Relaxed structures: P21/c La2Si2O7(011) on Pbcn CaNb2O6(110)

1 cell of La2Si2O7(011) on 1 of CaNb2O6(110), with [100] along [001]; the film is strained by +1.7% and −4.0% in the plane and +0.9% along its normal. The learned potential PET-MAD placed the film on the substrate, for up to three pairs of terminations. DFT then relaxed up to 6 Å on each side of the interface, with the rest of the substrate held and the rest of the film rigid, and the same atoms of each slab alone.

The strained slab of P21/c La2Si2O7(011) alone (24 La, 84 O and 24 Si atoms), relaxed in r2SCAN+rVV10:
132
Lattice="5.2063 0 0 0 16.0419 0 0 0 34.56" pbc="T T F"
La 3.9 13.661 6.53
O 0.203 11.981 6.781
La 3.946 3.781 6.878
O 1.435 4.046 7.037
O 2.792 11.727 7.085
O 2.06 14.804 7.118
O 4.091 5.814 7.456
La 4.109 9.762 7.831
Si 1.379 11.792 7.886
O 0.008 2.135 8.031
O 2.714 2.091 8.051
Si 1.374 2.953 8.232
O 4.855 14.84 8.183
O 2.779 7.919 8.455
Si 1.24 14.613 8.512
O 1.088 10.398 8.626
Si 3.979 6.852 8.685
O 0.049 7.834 8.83
O 1.437 13.037 8.945
La 3.952 0.679 9.495
O 1.69 15.581 9.716
O 1.381 3.571 9.77
O 3.636 10.116 9.963
O 3.799 5.967 10.058
La 1.452 8.806 10.469
O 4.143 12.466 11.036
O 0.101 1.661 11.19
Si 1.323 2.722 11.162
Si 3.962 10.874 11.342
O 4.292 15.151 11.322
O 2.653 1.811 11.402
Si 3.942 6.392 11.613
O 0.103 7.179 12.007
O 2.76 7.443 12.04
O 0.073 10.242 12.041
Si 4.109 13.725 12.044
La 1.406 15.719 12.155
O 2.721 10.515 12.313
O 1.074 3.605 12.489
O 3.737 5.123 12.585
O 2.761 13.789 12.923
O 0.103 13.658 13.145
La 4.032 2.742 13.289
La 1.438 5.684 13.469
La 4.025 8.783 13.738
La 1.429 11.725 13.919
O 0.151 0.814 14.064
O 2.703 0.682 14.281
O 1.723 9.345 14.618
O 4.393 10.86 14.721
O 2.743 3.952 14.895
La 4.055 14.795 15.057
Si 1.35 0.76 15.185
O 0.185 4.22 15.161
O 2.713 7.049 15.225
O 0.154 7.288 15.199
Si 1.509 8.089 15.603
O 2.784 12.657 15.762
Si 1.511 3.627 15.888
Si 4.108 11.757 16.027
O 1.104 15.438 16.002
O 0.152 12.771 16.11
O 1.344 2.038 16.183
La 4.037 5.581 16.706
O 1.832 4.443 17.237
O 1.536 8.521 17.166
O 3.666 14.947 17.317
O 3.948 10.874 17.383
La 1.452 13.813 17.843
O 4.148 1.315 18.369
O 0.136 6.617 18.442
O 4.393 3.955 18.542
Si 1.383 7.637 18.522
Si 3.982 15.767 18.664
O 2.71 6.74 18.782
Si 3.98 11.307 18.945
O 0.131 12.106 19.349
O 2.778 12.35 19.324
Si 4.142 2.596 19.363
O 0.103 15.178 19.391
La 1.433 4.603 19.498
O 2.749 15.442 19.655
O 1.102 8.532 19.831
O 3.764 10.05 19.928
O 2.788 2.674 20.265
O 0.131 2.543 20.487
La 4.06 7.669 20.631
La 1.465 10.611 20.811
La 4.053 13.709 21.08
La 1.457 0.61 21.261
O 0.179 5.74 21.406
O 2.73 5.609 21.623
O 1.751 14.272 21.961
O 4.421 15.787 22.063
O 2.77 8.879 22.238
La 4.082 3.68 22.399
Si 1.377 5.686 22.528
O 0.213 9.147 22.503
O 0.181 12.215 22.541
O 2.74 11.976 22.567
Si 1.539 13.015 22.95
O 2.838 1.55 23.124
Si 1.53 8.537 23.215
O 1.197 4.268 23.254
Si 4.163 0.635 23.381
O 0.184 1.688 23.358
O 1.351 6.948 23.517
La 4.042 10.603 24.113
O 1.639 13.449 24.499
O 1.843 9.289 24.601
O 3.801 3.805 24.815
O 4.076 15.826 24.764
La 1.542 2.668 25.077
O 4.09 6.35 25.553
O 0.235 11.558 25.751
O 4.404 8.99 25.93
Si 1.505 12.556 25.871
Si 4.246 4.78 26.011
O 2.716 11.497 26.065
Si 4.116 0.383 26.311
O 0.617 4.535 26.377
O 0.302 1.161 26.496
O 2.803 1.289 26.51
Si 4.105 7.579 26.635
La 1.382 9.64 26.738
O 1.4 13.602 27.089
O 3.395 4.606 27.385
O 2.666 7.619 27.387
O 4.016 15.324 27.488
La 1.574 15.616 27.708
O 0.052 7.367 27.76
La 1.572 5.709 28.041
